Relaxed structures from a DFT study of interstitial H in amorphous In-Ga-Zn oxide (In:Ga:Zn = 1:1:4)

They can include metastable forms and reference structures, such as a clean host or a free molecule. Learned potentials proposed many of the starting structures, and made any amorphous part.

A periodic cell (Ga12In12O84Zn48), relaxed in r2SCAN:
156
Lattice="12.551 0 0 0 12.551 0 0 0 12.551" pbc="T T T"
O 7.002 9.247 0.049
O 0.725 8.784 0.238
O 6.313 2.174 0.442
O 0.745 4.546 0.423
O 10.525 6.181 0.479
In 0.238 6.658 0.508
In 7.018 5.984 0.618
O 8.571 11.915 0.597
O 11.412 0.068 0.71
O 10.325 2.871 0.7
Zn 2.168 3.014 0.812
Zn 3.988 5.689 0.834
O 5.657 11.88 0.783
Zn 2.277 9.901 0.942
Zn 9.842 0.978 1.329
O 8.062 4.376 1.39
O 10.193 9.68 1.449
Zn 0.627 0.468 1.459
O 2.981 1.405 1.626
Zn 9.989 4.647 1.584
Zn 10.009 7.755 1.614
O 1.012 11.111 1.624
Zn 3.98 12.331 1.655
Zn 12.148 9.739 1.781
Ga 7.194 2.88 1.938
O 3.223 4.255 1.904
O 5.401 6.385 1.902
O 8.145 7.288 1.937
Zn 6.925 8.854 2.056
Ga 9.215 11.005 2.188
O 11.997 7.657 2.255
O 3.539 10.615 2.431
Zn 6.757 12.361 2.399
O 8.075 1.361 2.458
In 4.24 2.542 2.826
O 7.567 10.596 2.966
O 9.997 12.37 3.092
O 5.124 0.558 3.219
O 6.047 3.364 3.309
O 0.726 0.66 3.435
Zn 2.412 4.99 3.46
O 10.198 5.153 3.477
Zn 8.46 6.308 3.635
O 5.771 8.483 3.587
Ga 5.423 6.661 3.74
In 1.855 11.111 3.654
O 12.407 10.485 3.891
Zn 4.29 9.564 3.979
Zn 11.662 12.321 4.001
In 11.641 6.815 4.075
Zn 8.87 0.836 4.365
O 2.968 3.161 4.397
O 0.952 5.802 4.423
O 9.724 7.594 4.376
O 3.774 6.129 4.524
O 6.887 5.948 4.632
Zn 1.83 1.631 4.663
O 2.533 9.299 4.667
Zn 9.807 3.919 4.896
Zn 7.082 10.415 4.92
Ga 4.719 0.081 4.951
Zn 6.535 2.832 5.129
O 2.867 12.457 5.075
O 8.502 2.514 5.277
O 11.681 3.286 5.29
Zn 2.18 7.57 5.347
O 5.203 10.883 5.276
O 10.802 0.486 5.631
O 12.513 8.032 5.631
Ga 12.156 9.836 5.574
O 8.084 12.015 5.582
Zn 3.83 4.47 5.652
O 10.335 10.071 5.665
Ga 9.291 8.597 5.806
O 5.622 1.311 5.931
In 0.401 4.662 6.094
O 7.525 8.965 6.142
Ga 11.837 1.762 6.357
O 1.092 1.409 6.534
O 5.579 4.092 6.471
Zn 7.107 5.424 6.474
Zn 9.749 11.662 6.555
O 8.999 4.659 6.679
O 0.393 10.939 6.83
Zn 1.948 12.069 6.835
Zn 7.043 0.426 6.899
O 2.236 4.164 6.868
Zn 4.687 10.596 7.165
Zn 9.174 2.795 7.28
O 2.123 7.274 7.313
O 9.688 7.865 7.413
O 5.031 8.746 7.54
O 11.975 5.789 7.555
Zn 9.944 6.01 7.606
Zn 0.197 7.692 7.566
Ga 6.773 8.202 7.68
Zn 2.073 2.459 7.917
O 11.071 2.466 7.888
O 7.106 6.439 8.133
O 3.272 11.556 8.142
O 6.016 11.847 8.085
O 8.283 1.317 8.166
Ga 4.84 3.823 8.17
Zn 2.279 5.593 8.268
O 3.907 2.274 8.443
O 10.144 11.14 8.411
Zn 3.631 7.929 8.521
O 4.145 5.495 8.622
Zn 12.181 10.902 8.582
O 11.951 8.89 8.83
In 9.786 9.105 9.036
Zn 4.552 0.514 9.087
O 7.507 9.182 9.172
Zn 9.316 0.079 9.391
O 1.002 1.769 9.418
Zn 7.308 2.359 9.47
Ga 6.702 10.872 9.461
Ga 11.746 2.101 9.557
O 6.045 3.925 9.573
O 1.309 4.771 9.641
O 9.938 6.12 9.595
Zn 8.041 5.432 9.681
In 11.896 5.371 9.725
O 2.356 8.81 9.83
O 8.585 3.601 10.116
Zn 5.282 5.795 10.176
In 3.045 10.799 10.194
O 10.76 0.819 10.399
O 5.978 1.3 10.418
O 4.984 7.661 10.357
O 0.403 11.065 10.397
O 5.219 10.742 10.463
O 7.994 11.676 10.536
O 3.261 0.248 10.712
O 11.455 3.546 10.685
In 0.359 8.91 10.722
Ga 2.091 1.596 10.903
Zn 6.769 8.225 10.895
O 12.26 6.938 11.031
O 9.87 9.003 11.093
O 7.795 6.593 11.311
In 5.191 3.032 11.431
Zn 2.037 4.881 11.366
Zn 9.873 7.03 11.382
Zn 3.358 7.938 11.391
O 3.088 3.123 11.476
Zn 9.625 3.234 11.534
Zn 11.895 12.204 11.528
In 6.911 0.296 12.021
O 5.348 5.048 12.037
Zn 8.76 10.251 12.047
O 3.5 9.741 12.121
O 2.561 6.486 12.346
O 0.911 1.662 12.361
Zn 5.333 10.225 12.364
Zn 12.121 3.083 12.518
